Relaxed crystal structures

SrPd6As4 (P-6m2), relaxed in r2SCAN:
{"group": "P-6m2", "cell": {"a": 7.368, "c": 4.042}, "sites": [["Sr", "1a", 0, 0, 0], ["Pd", "3j", 0.5366, 0.4634, 0], ["Pd", "3k", 0.2007, 0.7993, 0.5], ["As", "1c", "1/3", "2/3", 0], ["As", "3k", 0.8113, 0.1887, 0.5]]}

Ac3Cu (Cmcm), relaxed in r2SCAN:
{"group": "Cmcm", "cell": {"a": 4.097, "b": 13.316, "c": 10.744}, "sites": [["Ac", "4c", 0, 0.0843, 0.25], ["Ac", "8f", 0, 0.3627, 0.0648], ["Cu", "4c", 0, 0.7669, 0.25]]}

Ac3Cu (Pnma), relaxed in r2SCAN:
{"group": "Pnma", "cell": {"a": 7.674, "b": 10.995, "c": 7.103}, "sites": [["Ac", "4c", 0.0354, 0.25, 0.845], ["Ac", "8d", 0.1847, 0.0699, 0.3282], ["Cu", "4c", 0.8877, 0.25, 0.4303]]}

Hf3IrCu2 (P-3m1), relaxed in r2SCAN:
{"group": "P-3m1", "cell": {"a": 4.56, "c": 5.625}, "sites": [["Hf", "1a", 0, 0, 0], ["Hf", "2d", "1/3", "2/3", 0.3346], ["Ir", "1b", 0, 0, 0.5], ["Cu", "2d", "1/3", "2/3", 0.8519]]}

Ca2Zn5Si (Cmcm), relaxed in r2SCAN:
{"group": "Cmcm", "cell": {"a": 4.377, "b": 15.715, "c": 8.802}, "sites": [["Ca", "4a", 0, 0, 0], ["Ca", "4c", 0, 0.1989, 0.25], ["Zn", "4c", 0, 0.4027, 0.25], ["Zn", "8f", 0, 0.1863, 0.6084], ["Zn", "8f", 0, 0.3507, 0.5225], ["Si", "4c", 0, 0.5581, 0.25]]}

Ca2Zn5Si (Amm2), relaxed in r2SCAN:
{"group": "Amm2", "cell": {"a": 6.837, "b": 4.206, "c": 10.272}, "sites": [["Ca", "2a", 0, 0, 0.085], ["Ca", "2b", 0.5, 0, 0.9313], ["Si", "2a", 0, 0, 0.7939], ["Zn", "2b", 0.5, 0, 0.2216], ["Zn", "4c", 0.1912, 0, 0.3773], ["Zn", "4c", 0.3092, 0, 0.638]]}
